Relaxed structures from a DFT study of interstitial H near the interface of amorphous SiO2 on amorphous InGaZnO4

They can include metastable forms and reference structures, such as a clean host or a free molecule. Learned potentials proposed many of the starting structures, and made any amorphous part.

A periodic cell (Ga20HIn20O150Si35Zn20, charge +1), relaxed in r2SCAN:
246
Lattice="11 0 0 0 11 0 0 0 26.3236" pbc="T T T"
Si 9.314 10.1 0.1
O 4.742 10.305 0.084
O 7.621 9.987 0.183
O 9.767 0.569 0.437
O 6.719 1.908 0.418
Zn 0.461 5.807 0.549
O 1.552 7.5 0.517
Zn 8.839 2.163 0.592
O 4.643 3.771 0.579
Ga 6.276 0.173 0.737
O 2.162 2.531 0.729
O 2.089 10.44 0.83
In 5.403 5.817 0.916
O 9.558 6.053 0.976
O 6.636 7.491 1.149
O 10.003 9.064 1.174
In 8.63 7.588 1.883
Ga 0.917 8.761 1.882
Zn 3.016 3.897 1.972
O 9.051 3.283 2.144
In 1.913 1.04 2.197
O 1.083 4.774 2.175
O 6.056 10.809 2.506
O 4.306 5.439 2.68
Zn 4.629 9.403 2.693
Ga 10.693 3.661 2.824
O 2.721 8.485 2.829
O 10.966 7.535 3.096
O 5.989 2.871 3.163
O 0.726 10.268 3.171
O 0.456 2.064 3.301
O 3.523 10.959 3.346
O 3.154 2.549 3.444
Zn 7.854 2.558 3.429
Zn 3.677 7.018 3.735
O 8.142 8.556 3.656
Ga 5.563 4.542 3.783
Zn 0.823 5.958 3.845
Zn 7.451 10.326 3.828
O 7.02 5.667 3.908
In 5.051 1.232 4.039
Ga 2.264 9.861 4.137
O 8.544 0.903 4.176
O 5.13 8.26 4.279
O 10.343 4.62 4.436
In 10.631 0.647 4.605
Zn 6.841 7.442 4.849
In 9.943 8.234 4.784
O 2.406 6.2 4.952
Ga 2.54 2.217 5.163
O 6.24 10.918 5.3
O 1.706 0.576 5.426
O 4.777 4.605 5.441
In 8.391 4.969 5.384
O 7.295 3.185 5.564
O 2.619 9.073 5.718
O 10.106 9.994 5.774
O 8.599 6.982 5.875
O 4.214 1.84 5.956
Zn 5.082 9.367 5.967
O 0.195 7.148 6.131
O 10.14 1.934 6.227
O 1.826 3.606 6.167
Zn 10.874 3.732 6.19
In 7.951 1.246 6.3
Ga 3.142 4.976 6.263
Ga 1.937 7.55 6.47
Ga 5.63 3.525 6.751
O 6.199 7.975 6.969
O 9.51 4.805 7.278
In 2.062 10.552 7.279
O 3.108 6.455 7.425
Ga 9.972 6.694 7.476
O 6.17 1.872 7.59
O 4.254 10.136 7.585
Ga 4.587 0.952 7.734
O 6.597 4.906 7.677
Zn 9.925 9.975 7.701
O 3.96 3.992 7.796
O 7.913 10.676 7.848
Ga 7.458 8.824 8.01
Zn 5.394 6.486 8.096
Zn 10.52 1.79 8.219
O 1.624 8.683 8.203
O 8.623 2.221 8.338
O 9.207 8.219 8.275
O 0.338 0.055 8.406
O 2.839 1.301 8.409
Ga 2.545 3.119 8.556
Ga 7.976 3.98 8.583
O 0.346 6.229 8.771
O 0.712 3.303 8.852
Ga 7.12 1.193 9.222
In 2.247 7.035 9.363
O 4.406 7.445 9.546
Ga 10.76 4.725 9.614
O 5.183 0.595 9.666
O 6.849 8.856 9.76
In 4.808 9.495 9.77
O 6.87 3.051 9.91
O 8.919 4.957 9.87
Zn 0.947 9.651 9.939
O 3.364 3.152 10.35
Zn 5.223 3.746 10.555
O 6.103 5.619 10.714
O 2.898 10.07 10.722
O 7.78 0.528 10.828
In 3.225 1.093 10.836
O 10.357 10.285 10.821
O 3.032 5.818 10.978
In 8.418 9.495 10.998
O 1.348 8.038 11.128
O 0.417 4.951 11.338
Ga 7.895 5.703 11.263
O 9.786 2.493 11.351
Ga 4.763 6.661 11.386
Zn 2.067 3.915 11.572
Ga 10.614 0.892 11.727
H 2.547 6.223 11.747
O 8.858 7.225 11.707
O 1.325 1.685 11.812
In 7.773 2.429 11.793
O 4.771 8.435 12.049
O 5.679 2.523 12.244
In 0.089 6.901 12.33
Zn 10.309 3.886 12.613
O 7.793 4.448 12.625
In 2.69 8.946 12.719
O 7.614 9.429 12.947
O 3.582 1.109 12.968
O 4.594 5.579 13.12
O 9.935 0.084 13.329
O 2.236 6.763 13.313
Si 5.081 1.52 13.449
O 5.914 0.124 13.523
O 2.424 4.075 13.476
Ga 5.758 9.161 13.531
Zn 8.515 7.828 13.638
O 10.415 8.419 13.641
O 10.229 5.543 13.681
O 1.367 10.233 13.716
Zn 7.901 0.144 13.845
In 1.85 1.945 13.947
In 6.096 4.168 13.945
Si 3.126 5.501 13.913
O 8.181 2.047 14.036
O 10.816 2.677 14.073
Si 10.825 9.924 14.084
O 6.576 7.679 14.416
O 4.059 9.208 14.48
O 5.148 2.493 14.706
Si 9.458 2.53 14.958
Si 9.752 5.451 15.221
O 8.637 6.649 15.429
O 9.072 4.015 15.505
O 3.378 5.608 15.501
O 6.38 5.247 15.598
O 10.339 10.044 15.643
Si 6.974 6.703 15.661
O 2.102 1.976 15.92
Si 4.044 9.671 16.059
O 9.739 1.551 16.206
O 0.025 5.668 16.16
O 5.38 10.573 16.213
O 7.884 10.782 16.404
O 2.729 10.489 16.483
Si 9.496 0.009 16.627
O 4.381 3.708 17.046
Si 3.566 5.082 17.029
Si 2.449 0.978 17.111
O 6.637 7.385 17.076
O 4.218 8.439 17.072
Si 6.492 0.167 17.209
O 6.288 1.762 17.378
O 2.074 4.906 17.654
Si 0.567 5.489 17.663
Si 4.941 2.501 17.937
Si 5.232 7.481 17.889
O 3.765 1.389 17.984
O 4.428 6.09 17.967
O 1.234 0.919 18.173
O 9.9 10.744 18.154
O 0.561 6.984 18.291
O 10.563 4.532 18.501
O 6.449 10.489 18.678
Si 10.899 0.694 19.027
O 10.055 2.052 19.278
O 5.697 8.063 19.334
O 5.332 3.069 19.41
O 2.591 8.099 19.605
Si 1.147 7.37 19.733
Si 10.321 3.558 19.771
Si 5.846 9.598 19.885
O 4.322 9.972 20.31
O 0.268 0.012 20.432
O 3.105 3.982 20.428
O 0.155 8.381 20.51
O 1.337 6.011 20.573
O 0.639 3.497 20.69
Si 4.688 3.838 20.663
O 9.093 4.098 20.702
O 5.239 5.356 20.851
Si 3.321 8.83 20.862
Si 1.765 4.554 21.096
O 6.708 9.782 21.232
Si 0.597 9.719 21.327
O 4.049 7.669 21.746
O 2.169 9.584 21.708
O 4.954 3.011 22.025
Si 5.008 6.405 22.062
Si 8.812 3.958 22.29
O 6.48 6.948 22.408
O 7.53 3.026 22.553
O 1.921 4.7 22.692
O 10.811 9.83 22.712
O 8.893 8.037 22.849
Si 6.733 10.362 22.767
O 6.051 0.826 22.868
Si 6.093 2.424 23.002
O 10.156 3.416 23.004
O 8.536 5.403 23.038
O 8.313 10.603 23.089
Si 7.845 6.879 23.224
O 4.371 5.568 23.327
Si 9.42 9.479 23.407
O 6.069 9.359 23.825
Si 2.921 5.062 23.893
O 5.756 2.876 24.527
Si 10.57 3.437 24.574
O 2.357 6.351 24.721
O 0.74 2.353 24.825
O 2.974 3.704 24.795
O 7.563 6.927 24.833
O 9.685 9.435 24.993
O 2.989 0.928 25.146
O 2.825 9.098 25.083
O 10.906 4.93 25.163
O 9.132 3.173 25.321
Si 2.248 2.38 25.434
In 8.704 5.269 25.625
In 6.181 8.465 25.632
Si 2.75 7.582 25.702
Si 3.144 10.48 25.911
Si 5.941 3.221 26.095
O 4.303 7.291 26.18
O 6.875 4.559 26.311

A periodic cell (Ga20HIn20O150Si35Zn20, charge -1), relaxed in r2SCAN:
246
Lattice="11 0 0 0 11 0 0 0 26.3236" pbc="T T T"
O 6.877 4.566 -0.001
O 4.775 10.322 0.018
Si 9.317 10.081 0.129
O 7.625 9.984 0.181
O 9.765 0.557 0.443
O 6.733 1.91 0.408
O 1.539 7.498 0.528
Zn 8.857 2.161 0.649
O 4.643 3.767 0.571
Zn 0.452 5.792 0.633
Ga 6.283 0.177 0.734
O 2.163 2.544 0.73
O 2.135 10.485 0.81
In 5.395 5.813 0.942
O 9.547 6.04 1.012
O 6.657 7.467 1.155
O 9.985 9.036 1.201
Zn 2.978 3.91 2.014
In 8.632 7.562 1.959
Ga 0.902 8.702 1.957
In 1.884 1.033 2.202
O 9.024 3.27 2.204
O 1.052 4.755 2.237
O 6.037 10.798 2.485
O 4.296 5.427 2.686
Zn 4.596 9.402 2.728
Ga 10.665 3.643 2.909
O 2.675 8.471 2.858
O 5.988 2.873 3.149
O 10.933 7.457 3.116
O 0.715 10.259 3.133
O 0.404 2.02 3.301
O 3.494 10.95 3.326
O 3.104 2.547 3.439
Zn 7.845 2.517 3.507
O 8.158 8.564 3.71
Ga 5.57 4.543 3.791
Zn 3.648 7.011 3.772
O 7.033 5.666 3.929
Zn 7.381 10.302 3.869
In 5.007 1.246 4.01
Zn 0.782 5.902 4.01
O 8.535 0.836 4.224
O 5.122 8.238 4.239
Ga 2.22 9.892 4.176
O 10.342 4.539 4.545
In 10.615 0.632 4.665
In 9.968 8.187 4.827
Zn 6.815 7.438 4.896
O 2.424 6.166 4.983
Ga 2.528 2.247 5.19
O 6.13 10.908 5.254
O 1.724 0.585 5.393
O 4.785 4.602 5.441
In 8.39 4.964 5.437
O 7.291 3.161 5.554
O 2.682 9.061 5.714
O 10.603 9.853 5.766
O 4.221 1.901 5.896
O 8.605 6.989 5.896
Zn 4.972 9.392 5.959
O 1.844 3.635 6.213
O 0.233 7.031 6.157
O 10.079 1.846 6.323
Ga 3.192 4.968 6.334
In 7.896 1.245 6.363
Zn 10.867 3.628 6.466
Ga 1.969 7.556 6.527
Ga 5.676 3.546 6.749
O 6.16 7.993 6.877
O 9.446 4.795 7.319
In 1.984 10.541 7.285
O 3.28 6.491 7.383
O 8.144 10.473 7.405
Ga 9.983 6.66 7.531
O 6.116 1.823 7.591
O 6.649 4.976 7.612
Zn 10.001 9.817 7.621
O 4.191 10.25 7.577
Ga 4.42 1.097 7.699
O 4.145 3.886 7.885
Ga 7.465 8.819 7.878
Zn 5.381 6.604 8.116
O 2.66 1.424 8.205
O 1.658 8.594 8.188
O 9.163 8.148 8.311
Zn 10.295 1.589 8.39
O 8.44 2.214 8.437
O 0.293 10.934 8.48
Ga 2.338 3.227 8.601
Ga 7.956 4.049 8.621
O 0.375 3.159 8.758
H 2.088 4.809 8.773
O 0.241 6.257 8.871
Ga 6.792 1.476 9.393
In 2.29 6.852 9.392
O 4.359 7.629 9.506
Ga 10.775 4.666 9.647
O 6.8 9.131 9.577
O 5.001 0.741 9.69
In 4.712 9.629 9.688
O 6.625 3.302 9.927
Zn 4.866 4.165 9.873
O 8.938 4.854 9.979
Zn 0.931 9.583 9.979
O 3.203 3.044 10.345
O 6.285 6.051 10.508
O 3.524 5.593 10.673
O 2.836 10.122 10.745
O 7.658 0.691 10.827
In 8.348 9.628 10.856
O 10.318 10.291 10.87
In 3.161 1.127 11.001
O 1.414 7.967 11.091
O 0.542 4.943 11.327
Ga 7.932 5.818 11.252
Ga 4.82 6.766 11.332
O 9.77 2.465 11.453
Zn 2.387 4.296 11.566
O 8.979 7.274 11.673
Ga 10.599 0.858 11.837
In 7.743 2.652 11.795
O 1.286 1.574 11.991
O 4.764 8.512 12.069
In 0.141 6.884 12.335
O 5.733 2.493 12.38
Zn 10.569 3.812 12.607
O 7.654 4.61 12.633
In 2.7 8.906 12.72
O 7.574 9.471 12.79
O 3.622 1.101 13.095
O 4.596 5.734 13.149
O 9.947 0.031 13.427
O 2.192 6.86 13.419
O 2.474 4.173 13.504
Zn 8.519 7.903 13.53
Ga 5.767 9.2 13.538
Si 5.128 1.53 13.569
O 5.952 0.126 13.694
Zn 7.932 0.2 13.666
O 10.255 5.479 13.655
O 10.412 8.363 13.709
O 1.385 10.121 13.781
In 5.976 4.221 13.908
Si 3.135 5.632 13.932
In 1.921 2.052 13.998
O 8.231 2.076 14.023
O 10.872 2.681 14.16
Si 10.848 9.856 14.157
O 6.689 7.779 14.428
O 4.096 9.205 14.535
O 5.12 2.532 14.812
Si 9.476 2.53 14.98
Si 9.773 5.433 15.194
O 8.678 6.629 15.441
O 9.099 4.008 15.55
O 3.406 5.667 15.533
O 6.362 5.31 15.556
Si 7.029 6.731 15.639
O 10.373 10.003 15.722
O 2.119 2.017 15.985
O 0.057 5.657 16.142
Si 4.067 9.688 16.094
O 9.738 1.533 16.227
O 5.385 10.601 16.304
O 2.753 10.512 16.528
O 7.908 10.751 16.513
Si 9.515 10.993 16.662
Si 3.6 5.127 17.046
Si 2.485 1.003 17.148
O 4.403 3.748 17.09
O 6.673 7.406 17.067
O 4.236 8.462 17.123
Si 6.522 0.189 17.262
O 6.332 1.79 17.413
Si 0.586 5.506 17.644
O 2.105 4.955 17.681
Si 4.977 2.528 17.946
Si 5.28 7.501 17.892
O 3.805 1.416 18.019
O 4.47 6.115 18.003
O 1.289 0.941 18.24
O 9.951 10.753 18.194
O 0.553 7 18.286
O 10.597 4.547 18.509
O 6.462 10.548 18.753
Si 10.936 0.71 19.056
O 10.087 2.067 19.304
O 5.749 8.081 19.345
O 5.365 3.085 19.43
O 2.592 8.115 19.605
Si 1.146 7.389 19.722
Si 10.351 3.577 19.776
Si 5.869 9.609 19.915
O 4.34 9.963 20.345
O 3.132 4.021 20.445
O 0.288 0.039 20.477
O 0.159 8.404 20.506
O 1.34 6.037 20.576
O 0.665 3.521 20.707
Si 4.713 3.847 20.677
O 9.122 4.112 20.712
O 5.285 5.354 20.881
Si 3.329 8.822 20.87
Si 1.784 4.587 21.102
Si 0.608 9.726 21.344
O 6.727 9.779 21.267
O 4.049 7.651 21.744
O 2.179 9.572 21.725
O 4.963 3.002 22.033
Si 5.027 6.407 22.079
Si 8.825 3.967 22.296
O 6.489 6.971 22.426
O 7.542 3.029 22.543
O 1.935 4.741 22.697
O 10.828 9.82 22.734
Si 6.755 10.361 22.797
O 6.075 0.828 22.894
O 8.908 8.04 22.865
Si 6.108 2.429 23.011
O 10.158 3.429 23.031
O 8.536 5.412 23.032
O 8.336 10.605 23.117
Si 7.855 6.886 23.242
O 4.389 5.574 23.344
Si 9.438 9.476 23.436
O 6.095 9.35 23.846
Si 2.931 5.085 23.907
O 5.777 2.898 24.527
Si 10.574 3.447 24.604
O 2.371 6.378 24.723
O 0.751 2.364 24.825
O 2.976 3.723 24.794
O 7.576 6.926 24.846
O 9.706 9.423 25.018
O 3.01 0.956 25.117
O 2.829 9.108 25.086
O 10.911 4.939 25.196
Si 2.259 2.394 25.441
O 9.145 3.171 25.36
In 8.708 5.273 25.662
Si 2.745 7.601 25.726
In 6.186 8.468 25.666
Si 3.167 10.507 25.893
Si 5.95 3.225 26.104
O 4.298 7.304 26.21

A periodic cell (Ga20HIn20O150Si35Zn20, charge -1), relaxed in r2SCAN:
246
Lattice="11 0 0 0 11 0 0 0 26.3236" pbc="T T T"
O 6.884 4.552 0.003
Si 9.323 10.085 0.104
O 4.765 10.307 0.093
O 7.631 9.977 0.173
O 9.761 0.562 0.422
O 6.729 1.902 0.414
O 4.653 3.764 0.593
Zn 0.472 5.784 0.621
O 1.563 7.481 0.55
Zn 8.848 2.157 0.659
Ga 6.298 0.166 0.761
O 2.183 2.515 0.765
O 2.106 10.446 0.833
In 5.44 5.803 0.979
O 9.572 6.036 1.032
O 6.712 7.455 1.173
O 10.013 9.052 1.178
Ga 0.925 8.743 1.944
Zn 3.019 3.894 2.021
In 8.694 7.581 1.988
In 1.916 1.015 2.238
O 9.058 3.244 2.225
O 1.078 4.75 2.234
O 6.102 10.806 2.523
O 4.332 5.405 2.716
Zn 4.656 9.408 2.761
Ga 10.702 3.628 2.914
O 2.67 8.473 2.873
O 10.906 7.518 3.132
O 6.026 2.873 3.206
O 0.75 10.291 3.156
O 3.524 10.936 3.338
O 0.471 2.034 3.364
Zn 7.883 2.5 3.537
O 3.179 2.554 3.482
Zn 3.648 7.004 3.741
Ga 5.588 4.537 3.847
O 8.179 8.563 3.754
Zn 0.773 5.95 3.942
In 5.048 1.224 4.037
O 7.056 5.656 3.971
Zn 7.41 10.308 3.981
O 5.14 8.187 4.224
Ga 2.246 9.864 4.208
O 8.591 0.841 4.276
O 10.361 4.566 4.531
In 10.688 0.61 4.71
O 2.413 6.164 4.943
Zn 6.825 7.427 4.923
In 9.953 8.233 4.892
Ga 2.627 2.25 5.227
O 6.058 10.839 5.278
O 1.847 0.591 5.426
O 4.815 4.646 5.514
In 8.405 4.968 5.465
O 7.315 3.156 5.607
O 2.757 8.992 5.728
O 10.91 9.796 5.779
O 4.335 1.962 5.979
O 8.597 6.997 5.984
Zn 4.934 9.297 5.974
O 0.156 6.985 6.154
O 10.207 1.917 6.306
O 1.932 3.601 6.302
Ga 3.19 5.043 6.306
In 8.026 1.297 6.426
Zn 10.938 3.728 6.362
Ga 1.858 7.553 6.522
Ga 5.653 3.488 6.79
O 8.435 10.309 6.835
O 6.216 7.983 6.907
O 9.474 4.75 7.319
In 2.074 10.522 7.288
O 2.854 6.353 7.502
Ga 9.94 6.651 7.585
O 4.239 10.188 7.621
O 6.237 1.76 7.668
O 6.688 4.877 7.691
Ga 7.517 9.001 7.699
Zn 10.182 9.789 7.656
Ga 4.571 0.995 7.755
O 4.1 3.922 7.972
O 1.501 8.655 8.134
O 2.798 1.343 8.278
Zn 10.501 1.714 8.333
Zn 5.908 6.619 8.412
O 9.114 8.197 8.418
O 0.398 0.045 8.459
O 8.598 2.071 8.466
Ga 2.451 3.136 8.479
Ga 8.024 3.899 8.617
O 0.61 3.346 8.723
O 0.234 6.257 8.89
O 6.934 9.844 9.273
In 2.188 7.11 9.43
O 4.447 7.601 9.359
Ga 6.91 1.243 9.568
Ga 10.779 4.694 9.729
O 5.035 0.754 9.774
In 4.799 9.595 9.765
O 6.761 3.151 9.891
Zn 4.952 3.853 9.937
O 8.927 4.873 9.925
Zn 0.885 9.774 10.067
O 3.128 3.15 10.304
O 6.773 7.021 10.324
In 8.393 9.014 10.637
O 2.852 10.116 10.64
O 10.083 10.272 10.596
H 5.424 5.158 10.773
In 3.068 1.148 10.866
O 3.106 6.011 10.853
O 7.826 0.827 11.12
Ga 4.82 6.712 11.15
Ga 7.984 5.93 11.168
O 1.268 8.169 11.169
O 9.832 2.634 11.355
O 0.549 4.966 11.357
Ga 10.307 0.849 11.57
Zn 2.452 4.402 11.608
O 9.176 7.246 11.67
O 1.133 1.307 11.796
In 7.787 2.861 11.828
O 4.729 8.511 11.938
O 5.671 2.578 12.286
In 0.225 6.863 12.425
O 7.462 4.818 12.519
O 7.489 9.305 12.528
Zn 10.8 3.754 12.677
In 2.687 8.939 12.679
O 3.568 1.122 12.94
Zn 7.833 0.209 13.061
O 4.521 5.826 13.144
O 9.862 10.986 13.23
Si 5.084 1.541 13.438
Ga 5.749 9.177 13.417
O 5.897 0.11 13.477
O 2.368 4.309 13.502
O 2.132 7.009 13.527
Zn 8.517 7.942 13.538
O 10.255 5.432 13.646
O 10.405 8.378 13.727
In 5.8 4.258 13.848
O 1.32 10.231 13.8
In 1.685 1.452 13.89
O 8.19 2.059 13.873
Si 3.064 5.721 13.938
O 10.837 2.53 14.149
Si 10.746 9.906 14.087
O 4.065 9.231 14.444
O 6.694 7.876 14.464
O 5.119 2.479 14.728
Si 9.383 2.475 14.897
Si 9.73 5.39 15.165
O 9.033 3.967 15.45
O 8.651 6.608 15.38
O 6.319 5.332 15.467
O 3.372 5.735 15.541
Si 7.005 6.738 15.605
O 10.279 10.088 15.636
O 2.137 1.864 15.802
Si 4.057 9.655 16.027
O 9.552 1.54 16.205
O 10.982 5.592 16.157
O 5.334 10.621 16.231
O 2.725 10.416 16.53
O 7.833 10.665 16.607
Si 9.412 10.996 16.644
O 4.372 3.752 17.021
Si 3.562 5.133 17.023
O 4.28 8.408 17.018
Si 2.461 0.949 17.056
O 6.689 7.324 17.084
Si 6.439 0.181 17.248
O 6.286 1.789 17.375
Si 0.544 5.444 17.643
O 2.074 4.922 17.666
O 3.754 1.413 17.936
Si 4.925 2.527 17.885
Si 5.277 7.464 17.865
O 4.434 6.097 18.01
O 1.246 0.977 18.13
O 9.947 10.73 18.144
O 0.492 6.935 18.295
O 10.586 4.471 18.524
O 6.295 10.58 18.755
Si 10.943 0.674 18.998
O 10.077 2.003 19.334
O 5.699 8.079 19.319
O 5.287 3.071 19.384
O 2.528 8.043 19.614
Si 1.073 7.332 19.731
Si 10.347 3.513 19.798
Si 5.773 9.601 19.91
O 4.244 9.91 20.367
O 0.376 10.976 20.385
O 3.115 4.054 20.477
O 0.084 8.36 20.497
O 1.248 5.997 20.618
O 0.661 3.463 20.734
Si 4.695 3.829 20.659
O 9.115 4.056 20.73
O 5.317 5.315 20.878
Si 3.267 8.741 20.883
Si 1.748 4.562 21.136
Si 0.572 9.683 21.311
O 6.637 9.77 21.266
O 4.022 7.578 21.737
O 2.114 9.452 21.766
O 4.96 2.972 22.008
Si 5.024 6.358 22.077
Si 8.816 3.929 22.313
O 6.471 6.948 22.445
O 7.534 2.989 22.571
O 1.906 4.713 22.733
O 10.749 9.867 22.668
Si 6.682 10.334 22.801
O 6.019 0.807 22.924
O 8.892 8.019 22.858
Si 6.085 2.408 23.015
O 8.526 5.383 23.032
O 10.15 3.4 23.055
O 8.262 10.573 23.118
Si 7.848 6.858 23.239
O 4.385 5.516 23.337
Si 9.396 9.472 23.41
Si 2.932 5.046 23.922
O 6.031 9.326 23.863
O 5.754 2.893 24.532
Si 10.575 3.436 24.623
O 2.978 3.686 24.815
O 2.403 6.341 24.759
O 7.586 6.912 24.849
O 0.745 2.35 24.869
O 9.701 9.429 24.989
O 2.855 9.078 25.115
O 3.002 0.921 25.155
O 10.918 4.934 25.199
O 9.146 3.179 25.386
Si 2.258 2.365 25.471
In 8.717 5.277 25.682
In 6.206 8.447 25.68
Si 2.774 7.57 25.753
Si 3.166 10.474 25.932
Si 5.947 3.217 26.106
O 4.327 7.282 26.248

A periodic cell (Ga20HIn20O150Si35Zn20, charge -1), relaxed in r2SCAN:
246
Lattice="11 0 0 0 11 0 0 0 26.3236" pbc="T T T"
O 6.864 4.576 0.022
Si 9.303 10.12 0.096
O 4.702 10.32 0.149
O 7.609 10.003 0.17
O 9.727 0.597 0.441
O 6.679 1.923 0.351
O 4.617 3.801 0.565
Zn 0.462 5.802 0.629
O 1.557 7.487 0.556
Ga 6.261 0.193 0.738
Zn 8.8 2.19 0.65
O 2.14 2.531 0.765
O 2.035 10.451 0.841
In 5.421 5.827 0.99
O 9.567 6.046 1.063
O 6.72 7.462 1.155
O 10.007 9.076 1.152
Ga 0.912 8.786 1.93
Zn 2.99 3.919 2.012
In 8.695 7.613 1.987
In 1.857 1.043 2.246
O 9.031 3.263 2.225
O 1.053 4.769 2.246
O 6.066 10.858 2.507
O 4.299 5.44 2.714
Zn 4.593 9.459 2.693
Ga 10.666 3.66 2.928
O 2.648 8.513 2.865
O 10.896 7.55 3.131
O 6.001 2.912 3.186
O 0.708 10.317 3.178
O 3.482 10.975 3.337
O 0.44 2.073 3.406
O 3.141 2.58 3.469
Zn 7.859 2.553 3.562
O 8.165 8.622 3.725
Ga 5.563 4.571 3.838
Zn 3.625 7.049 3.752
O 7.027 5.694 3.946
Zn 0.759 5.977 3.946
Zn 7.382 10.358 3.934
In 5.013 1.269 4.012
O 5.113 8.264 4.181
Ga 2.216 9.898 4.212
O 8.56 0.878 4.294
O 10.325 4.606 4.543
In 10.645 0.647 4.748
O 2.396 6.194 4.948
Zn 6.795 7.472 4.864
In 9.941 8.257 4.886
Ga 2.57 2.27 5.21
O 6.072 10.924 5.275
O 1.796 0.609 5.437
O 4.784 4.687 5.502
In 8.373 5.041 5.475
O 7.3 3.22 5.585
O 2.705 9.022 5.731
O 10.791 9.84 5.824
O 4.288 1.999 5.947
O 8.556 7.071 5.948
Zn 4.937 9.351 5.933
O 0.156 7.011 6.168
O 10.111 1.954 6.345
O 1.873 3.626 6.277
Ga 3.145 5.048 6.296
In 7.94 1.326 6.423
Zn 10.884 3.748 6.375
Ga 1.852 7.588 6.571
Ga 5.63 3.563 6.777
O 6.148 7.959 6.846
O 8.314 10.382 7.035
O 9.443 4.825 7.342
In 2.045 10.534 7.313
O 2.904 6.389 7.498
Ga 10.02 6.657 7.627
O 4.246 10.237 7.56
Ga 4.554 1.046 7.693
O 6.185 1.903 7.654
O 6.652 4.952 7.673
Ga 7.501 8.882 7.68
Zn 10.093 9.864 7.707
O 4.029 3.977 7.949
O 2.788 1.362 8.25
O 1.53 8.648 8.183
O 0.356 0.102 8.438
Zn 10.405 1.752 8.364
Zn 5.744 6.633 8.357
O 9.139 8.143 8.406
O 8.497 2.2 8.525
Ga 2.416 3.137 8.506
O 0.575 3.348 8.731
Ga 7.989 4.038 8.658
O 0.334 6.225 8.91
O 6.868 9.376 9.344
O 4.4 7.654 9.391
In 2.322 6.996 9.481
Ga 6.835 1.519 9.583
O 5.077 0.793 9.691
In 4.795 9.671 9.707
Ga 10.843 4.697 9.8
Zn 4.816 4.114 9.924
O 6.627 3.393 9.979
O 8.987 4.853 10.003
Zn 0.895 9.69 9.992
O 3.09 3.115 10.318
O 6.52 6.497 10.408
O 2.802 10.124 10.441
O 10.067 10.153 10.495
In 8.444 8.889 10.623
O 3.689 5.623 10.718
In 3.026 1.122 10.788
O 7.792 0.831 11.033
O 1.394 8.055 11.131
O 0.783 5.004 11.35
Ga 7.948 5.763 11.301
Ga 4.912 6.976 11.254
O 9.862 2.563 11.381
Ga 10.267 0.734 11.491
O 1.093 0.952 11.677
O 9.15 7.114 11.676
O 4.701 8.852 11.791
In 7.808 2.772 11.944
Zn 2.638 4.303 11.867
O 5.673 2.386 12.362
In 0.302 6.81 12.444
O 7.446 9.101 12.456
Zn 0.005 3.597 12.639
O 7.384 4.674 12.648
In 2.705 9.127 12.619
O 3.571 0.807 12.855
H 1.785 3.165 12.896
Zn 7.783 0.04 12.973
O 9.786 10.818 13.12
O 4.94 6.842 13.195
Si 5.06 1.281 13.438
O 2.311 7.038 13.405
O 3.705 4.659 13.479
Ga 5.711 8.959 13.454
O 5.929 10.903 13.5
O 10.371 5.283 13.597
Zn 8.535 7.89 13.56
O 10.441 8.28 13.714
In 1.663 1.373 13.778
O 1.271 10.179 13.837
O 8.115 1.891 13.919
In 5.688 3.966 13.992
Si 3.612 6.218 13.959
O 10.748 2.328 14.114
Si 10.695 9.834 14.063
O 4.049 9.177 14.507
O 6.847 8.031 14.691
O 5 2.164 14.771
Si 9.336 2.346 14.894
Si 9.765 5.26 15.095
O 6.264 5.364 15.319
O 8.684 6.477 15.28
O 9.018 3.868 15.385
O 3.579 6.143 15.594
Si 7.062 6.692 15.607
O 10.146 10.019 15.581
O 2.098 1.771 15.702
O 10.988 5.493 16.115
Si 4.112 9.654 16.072
O 9.509 1.48 16.25
O 5.327 10.698 16.234
O 2.769 10.378 16.61
O 7.801 10.635 16.747
Si 9.378 10.933 16.67
O 4.437 3.883 16.852
Si 2.468 0.948 16.998
Si 3.667 5.3 16.982
O 4.485 8.449 17.076
O 6.815 7.122 17.157
Si 6.404 0.246 17.281
O 6.293 1.867 17.345
O 2.158 5.024 17.538
Si 0.588 5.411 17.591
O 3.737 1.547 17.831
Si 4.917 2.639 17.769
Si 5.428 7.456 17.923
O 1.271 1.009 18.092
O 4.507 6.136 18.102
O 10.028 10.654 18.122
O 0.436 6.885 18.267
O 10.723 4.367 18.484
O 6.186 10.699 18.802
Si 10.992 0.641 18.965
O 10.1 1.946 19.333
O 5.229 3.204 19.273
O 5.859 8.122 19.347
O 2.465 7.967 19.603
Si 0.989 7.297 19.712
Si 10.412 3.454 19.778
Si 5.748 9.645 19.927
O 4.185 9.835 20.327
O 0.46 10.949 20.343
O 3.127 4.209 20.477
O 0.02 8.358 20.461
Si 4.699 3.894 20.607
O 1.108 5.971 20.624
O 0.714 3.402 20.739
O 9.172 4.038 20.675
O 5.405 5.329 20.898
Si 3.218 8.671 20.859
Si 1.722 4.579 21.143
Si 0.552 9.66 21.285
O 6.57 9.854 21.3
O 3.99 7.523 21.708
O 2.074 9.363 21.769
O 4.957 2.968 21.917
Si 5.027 6.352 22.089
Si 8.818 3.962 22.252
O 7.522 3.037 22.511
O 6.428 7.012 22.509
O 10.712 9.909 22.621
O 1.874 4.735 22.74
O 8.862 8.075 22.844
Si 6.65 10.398 22.835
O 8.522 5.436 22.913
O 5.997 0.871 22.978
Si 6.071 2.473 22.976
O 10.129 3.438 23.042
O 8.236 10.628 23.124
Si 7.851 6.884 23.218
O 4.371 5.492 23.328
Si 9.373 9.525 23.393
Si 2.915 5.045 23.922
O 6.003 9.396 23.906
O 5.739 3.009 24.479
Si 10.539 3.462 24.613
O 2.944 3.677 24.804
O 2.404 6.341 24.768
O 7.623 6.914 24.836
O 0.7 2.366 24.867
O 9.692 9.49 24.971
O 2.822 9.088 25.125
O 2.951 0.923 25.169
O 10.889 4.953 25.205
O 9.107 3.204 25.37
Si 2.212 2.372 25.471
In 8.703 5.295 25.719
In 6.219 8.445 25.672
Si 2.765 7.576 25.757
Si 3.115 10.48 25.95
Si 5.912 3.261 26.071
O 4.323 7.305 26.244
